Relaxed surfaces of CuGaSe2 (I-42d)

Miller indices refer to the conventional cell with roughly a = 5.6 Å, c = 11.0 Å. A slab's termination, or an adsorbate's site, needn't be the most stable one. Unless it was free, the lattice is the bulk crystal's, which may come from another functional.

A (110) slab with CO added as an adsorbate (1 C, 6 Cu, 6 Ga, 1 O and 12 Se atoms), relaxed in r2SCAN+rVV10 with the first 12 atoms held:
26
Lattice="6.7902 0 0 -2.1999 6.4239 0 0 0 24.0428" pbc="T T F"
Se 2.311 5.568 5.445
Se -0.011 2.42 5.829
Ga 6.359 0.131 6.405
Cu 2.047 3.481 6.418
Cu 1.497 6.282 7.561
Ga -1.064 3.239 7.824
Se -0.924 5.654 7.808
Se 3.482 2.302 7.855
Se 2.382 5.562 9.711
Cu -2.154 6.42 9.726
Se 0.036 2.393 9.832
Ga 2.345 3.134 9.832
Se -1.057 5.59 11.709
Ga 1.243 6.355 11.709
Se 3.483 2.352 11.822
Cu -1.043 3.19 11.831
Ga 0.062 0.012 13.717
Se 0.186 2.425 13.749
Se 2.387 5.546 13.684
Cu 2.602 3.143 13.947
Ga 5.201 3.283 15.097
Se -1.138 5.552 15.705
Cu 1.259 6.24 15.722
Se 3.366 2.233 15.992
C 2.03 5.515 17.221
O 2.464 5.194 18.219

A (110) slab with CO added as an adsorbate (1 C, 6 Cu, 6 Ga, 1 O and 12 Se atoms), relaxed in r2SCAN+rVV10 with the first 12 atoms held:
26
Lattice="6.7902 0 0 -2.1999 6.4239 0 0 0 24.0428" pbc="T T F"
Se 2.311 5.568 5.445
Se -0.011 2.42 5.829
Ga 6.359 0.131 6.405
Cu 2.047 3.481 6.418
Cu 1.497 6.282 7.561
Ga -1.064 3.239 7.824
Se -0.924 5.654 7.808
Se 3.482 2.302 7.855
Se 2.382 5.562 9.711
Cu -2.154 6.42 9.726
Se 0.036 2.393 9.832
Ga 2.345 3.134 9.832
Ga 1.196 6.423 11.627
Se -1.068 5.566 11.704
Cu 5.668 3.15 11.831
Se 3.388 2.37 11.886
Se 2.4 5.447 13.478
Ga -2.19 6.415 13.672
Se 0.179 2.43 13.822
Ga 5.113 3.134 15.112
Cu 1.946 3.614 15.251
Cu 1.055 5.996 15.43
Se -1.351 5.441 15.704
Se 3.423 1.931 16.116
C 1.729 4.809 16.824
O 1.874 4.786 17.961

A (110) slab (6 Cu, 6 Ga and 12 Se atoms), relaxed in r2SCAN+rVV10 with the first 12 atoms held:
24
Lattice="6.7902 0 0 -2.1999 6.4239 0 0 0 24.0428" pbc="T T F"
Se 2.311 5.568 5.445
Se -0.011 2.42 5.829
Ga 6.359 0.131 6.405
Cu 2.047 3.481 6.418
Cu 1.497 6.282 7.561
Ga -1.064 3.239 7.824
Se -0.924 5.654 7.808
Se 3.482 2.302 7.855
Se 2.382 5.562 9.711
Cu -2.154 6.42 9.726
Se 0.036 2.393 9.832
Ga 2.345 3.134 9.832
Se -1.064 5.605 11.713
Ga 1.245 6.347 11.71
Se 3.482 2.35 11.834
Cu -1.054 3.209 11.816
Ga 0.036 0.03 13.72
Se 0.177 2.444 13.736
Se 2.382 5.515 13.688
Cu 2.598 3.07 13.988
Cu 3.146 0.266 15.125
Ga 5.255 3.342 15.135
Se -1.114 5.63 15.714
Se 3.413 2.351 16.102

A (110) slab (6 Cu, 6 Ga and 12 Se atoms), relaxed in HSE06+D4 with the first 12 atoms held:
24
Lattice="6.7902 0 0 -2.1999 6.4239 0 0 0 24.0428" pbc="T T F"
Se 2.311 5.568 5.445
Se -0.011 2.42 5.829
Ga 6.359 0.131 6.405
Cu 2.047 3.481 6.418
Cu 1.497 6.282 7.561
Ga -1.064 3.239 7.824
Se -0.924 5.654 7.808
Se 3.482 2.302 7.855
Se 2.382 5.562 9.711
Cu -2.154 6.42 9.726
Se 0.036 2.393 9.832
Ga 2.345 3.134 9.832
Se -1.043 5.615 11.705
Ga 1.248 6.356 11.685
Se 3.462 2.342 11.818
Cu -1.066 3.21 11.804
Se 2.397 5.532 13.638
Ga 0.037 0.028 13.686
Se 0.164 2.429 13.729
Cu 2.571 3.085 13.97
Cu 3.17 0.26 15.124
Ga 5.281 3.339 15.137
Se -1.131 5.628 15.684
Se 3.434 2.375 16.089

A (110) slab with CO added as an adsorbate (1 C, 6 Cu, 6 Ga, 1 O and 12 Se atoms), relaxed in HSE06+D4 with the first 12 atoms held:
26
Lattice="6.7902 0 0 -2.1999 6.4239 0 0 0 24.0428" pbc="T T F"
Se 2.311 5.568 5.445
Se -0.011 2.42 5.829
Ga 6.359 0.131 6.405
Cu 2.047 3.481 6.418
Cu 1.497 6.282 7.561
Ga -1.064 3.239 7.824
Se -0.924 5.654 7.808
Se 3.482 2.302 7.855
Se 2.382 5.562 9.711
Cu -2.154 6.42 9.726
Se 0.036 2.393 9.832
Ga 2.345 3.134 9.832
Se -1.036 5.602 11.704
Ga 1.247 6.364 11.687
Se 3.466 2.344 11.806
Cu -1.054 3.193 11.815
Se 2.393 5.564 13.646
Ga 0.056 0.011 13.68
Se 0.167 2.412 13.747
Cu 2.554 3.148 13.919
Ga 5.226 3.281 15.111
Se -1.155 5.556 15.671
Cu 1.255 6.277 15.675
Se 3.372 2.275 15.982
C 2.042 5.529 17.206
O 2.465 5.21 18.198
